Relaxed structures: P-6m2 MoP(10-11) on P-3m1 TiS2(0001)

6 cells of MoP(10-11) on 8 of TiS2(0001), with [1-543] along [5-4-10]; the film is strained by +0.4% and −2.1% in the plane and +0.6% along its normal. The learned potential PET-MAD placed the film on the substrate, for up to three pairs of terminations. DFT then relaxed up to 6 Å on each side of the interface, with the rest of the substrate held and the rest of the film rigid, and the same atoms of each slab alone.

The interface (36 Mo, 36 P, 64 S and 32 Ti atoms), relaxed in r2SCAN+rVV10:
168
Lattice="-1.7061 8.8651 0 -8.5304 -2.955 0 0 0 48" pbc="T T F"
S -6.826 -1.976 7.4
S -8.532 0.979 7.4
S -5.12 0.979 7.4
S -1.708 0.979 7.4
S -6.826 3.934 7.4
S -3.414 3.934 7.4
S -5.12 6.889 7.4
S -1.708 6.889 7.4
Ti -6.829 -0.013 8.811
Ti -3.417 -0.013 8.811
Ti -8.535 2.942 8.811
Ti -5.123 2.942 8.811
Ti -1.711 2.942 8.811
Ti -6.829 5.897 8.811
Ti -3.417 5.897 8.811
Ti -1.711 8.852 8.811
S -8.532 -0.99 10.216
S -5.12 -0.99 10.216
S -6.826 1.965 10.216
S -3.414 1.965 10.216
S -8.532 4.92 10.216
S -5.12 4.92 10.216
S -1.708 4.92 10.216
S -3.414 7.875 10.216
S -6.824 -1.97 13.126
S -8.53 0.985 13.126
S -5.118 0.985 13.126
S -1.706 0.985 13.126
S -6.824 3.94 13.126
S -3.412 3.94 13.126
S -5.118 6.895 13.126
S -1.706 6.895 13.126
Ti -6.824 0 14.532
Ti -3.412 0 14.532
Ti 0 0 14.532
Ti -8.53 2.955 14.532
Ti -5.118 2.955 14.532
Ti -1.706 2.955 14.532
Ti -6.824 5.91 14.532
Ti -3.412 5.91 14.532
S -8.53 -0.985 15.939
S -5.118 -0.985 15.939
S -6.824 1.97 15.939
S -3.412 1.97 15.939
S -8.53 4.925 15.939
S -5.118 4.925 15.939
S -1.706 4.925 15.939
S -3.412 7.88 15.939
S -6.824 -1.97 18.849
S -8.53 0.985 18.849
S -5.118 0.985 18.849
S -1.706 0.985 18.849
S -6.824 3.94 18.849
S -3.412 3.94 18.849
S -5.118 6.895 18.849
S -1.706 6.895 18.849
Ti -6.824 0 20.256
Ti -3.412 0 20.256
Ti 0 0 20.256
Ti -8.53 2.955 20.256
Ti -5.118 2.955 20.256
Ti -1.706 2.955 20.256
Ti -6.824 5.91 20.256
Ti -3.412 5.91 20.256
S -8.53 -0.985 21.663
S -5.118 -0.985 21.663
S -6.824 1.97 21.663
S -3.412 1.97 21.663
S -8.53 4.925 21.663
S -5.118 4.925 21.663
S -1.706 4.925 21.663
S -3.412 7.88 21.663
S -6.774 -2.01 24.502
S -8.524 0.964 24.468
S -1.737 1 24.524
S -1.737 6.878 24.498
S -5.079 0.989 24.587
S -6.761 3.929 24.555
S -3.413 3.978 24.599
S -5.105 6.911 24.62
Ti -8.505 -2.944 25.846
Ti -8.525 2.941 25.816
Ti -6.853 -0.038 25.864
Ti -1.656 2.963 25.91
Ti -6.825 5.875 25.939
Ti -3.369 0.004 25.962
Ti -5.08 2.927 25.95
Ti -3.366 5.934 25.98
S -8.522 -1.001 27.271
S -8.571 4.822 27.345
S -5.135 -1.025 27.402
S -6.85 1.875 27.371
S -3.354 2.021 27.437
S -5.109 4.919 27.426
S -1.604 5.028 27.402
S -3.327 7.974 27.439
Mo -9.397 3.547 29.651
Mo -5.446 -1.347 29.824
Mo -1.204 0.099 29.768
Mo -7.394 1.129 29.79
Mo -3.157 2.529 29.83
Mo -5.138 5.021 29.833
P -5.024 1.01 30.021
P -0.75 2.53 29.965
P -7.002 3.494 30.008
P -2.762 4.928 30.033
P -9.025 5.969 29.981
P -4.772 7.394 30.038
Mo -7.823 -1.285 31.809
Mo -3.546 0.192 31.838
Mo -5.535 2.661 31.841
Mo -1.27 4.122 31.813
Mo -7.539 5.121 31.804
Mo -3.265 6.587 31.818
P -9.38 3.566 32.098
P -5.403 -1.348 32.209
P -1.14 0.117 32.162
P -7.385 1.111 32.171
P -3.128 2.583 32.222
P -5.12 5.047 32.229
Mo -5.965 0.236 33.947
Mo -1.689 1.71 33.95
Mo -7.958 2.704 33.927
Mo -9.935 5.157 33.923
Mo -3.684 4.175 33.964
Mo -5.68 6.636 33.955
P -7.82 -1.323 34.263
P -3.555 0.163 34.271
P -5.555 2.623 34.271
P -1.276 4.101 34.261
P -7.542 5.083 34.259
P -3.265 6.566 34.259
Mo -6.386 -2.187 36.043
Mo -2.12 -0.709 36.043
Mo -8.376 0.276 36.043
Mo -4.111 1.753 36.043
Mo -6.101 4.216 36.043
Mo -1.836 5.693 36.043
P -5.974 0.206 36.395
P -1.709 1.683 36.395
P -7.965 2.668 36.395
P -3.7 4.146 36.395
P -9.955 5.131 36.395
P -5.69 6.608 36.395
Mo -4.52 -0.648 38.142
Mo -0.255 0.829 38.142
Mo -6.511 1.814 38.142
Mo -2.245 3.292 38.142
Mo -8.501 4.277 38.142
Mo -4.236 5.754 38.142
P -6.368 -2.183 38.495
P -2.103 -0.705 38.495
P -8.359 0.28 38.495
P -4.094 1.758 38.495
P -6.084 4.22 38.495
P -1.819 5.698 38.495
Mo -6.86 -0.531 40.137
Mo -2.595 0.947 40.137
Mo -8.85 1.932 40.137
Mo -4.585 3.409 40.137
Mo -6.575 5.872 40.137
Mo -2.31 7.349 40.137
P -4.471 -0.624 40.65
P -0.206 0.854 40.65
P -6.461 1.839 40.65
P -2.196 3.316 40.65
P -8.452 4.301 40.65
P -4.187 5.779 40.65

The strained slab of P-6m2 MoP(10-11) alone (36 Mo and 36 P atoms), relaxed in r2SCAN+rVV10:
72
Lattice="-1.7061 8.8651 0 -8.5304 -2.955 0 0 0 24" pbc="T T F"
P -5.011 1.005 6.541
P -0.747 2.483 6.541
P -7.002 3.467 6.542
P -2.737 4.945 6.541
P -8.993 5.93 6.542
P -4.728 7.407 6.541
Mo -5.432 -1.381 6.641
Mo -1.167 0.096 6.641
Mo -7.422 1.081 6.641
Mo -3.157 2.559 6.641
Mo -9.413 3.544 6.641
Mo -5.147 5.021 6.641
Mo -7.791 -1.284 8.581
Mo -3.526 0.193 8.581
Mo -5.516 2.656 8.581
Mo -1.251 4.133 8.581
Mo -7.507 5.118 8.581
Mo -3.242 6.596 8.581
P -5.394 -1.366 8.928
P -1.129 0.111 8.928
P -7.385 1.096 8.928
P -3.119 2.574 8.928
P -9.375 3.559 8.928
P -5.11 5.036 8.928
Mo -5.923 0.255 10.693
Mo -1.658 1.733 10.693
Mo -7.913 2.718 10.693
Mo -3.648 4.195 10.693
Mo -9.904 5.18 10.693
Mo -5.639 6.658 10.693
P -7.782 -1.296 11.003
P -3.516 0.182 11.003
P -5.507 2.644 11.003
P -1.242 4.122 11.003
P -7.497 5.107 11.003
P -3.232 6.584 11.003
Mo -6.337 -2.154 12.786
Mo -2.072 -0.677 12.786
Mo -8.328 0.308 12.786
Mo -4.062 1.786 12.786
Mo -6.053 4.248 12.786
Mo -1.788 5.726 12.786
P -5.926 0.238 13.138
P -1.661 1.716 13.138
P -7.916 2.701 13.138
P -3.651 4.178 13.138
P -9.907 5.163 13.138
P -5.642 6.641 13.138
Mo -4.472 -0.616 14.885
Mo -0.207 0.862 14.885
Mo -6.462 1.847 14.885
Mo -2.197 3.324 14.885
Mo -8.453 4.309 14.885
Mo -4.187 5.787 14.885
P -6.32 -2.15 15.237
P -2.054 -0.672 15.237
P -8.31 0.313 15.237
P -4.045 1.79 15.237
P -6.035 4.253 15.237
P -1.77 5.73 15.237
Mo -6.811 -0.498 16.88
Mo -2.546 0.979 16.88
Mo -8.802 1.964 16.88
Mo -4.536 3.442 16.88
Mo -6.527 5.904 16.88
Mo -2.262 7.382 16.88
P -8.688 -2.069 17.393
P -4.422 -0.591 17.393
P -6.413 1.871 17.393
P -2.148 3.349 17.393
P -8.403 4.334 17.393
P -4.138 5.811 17.393
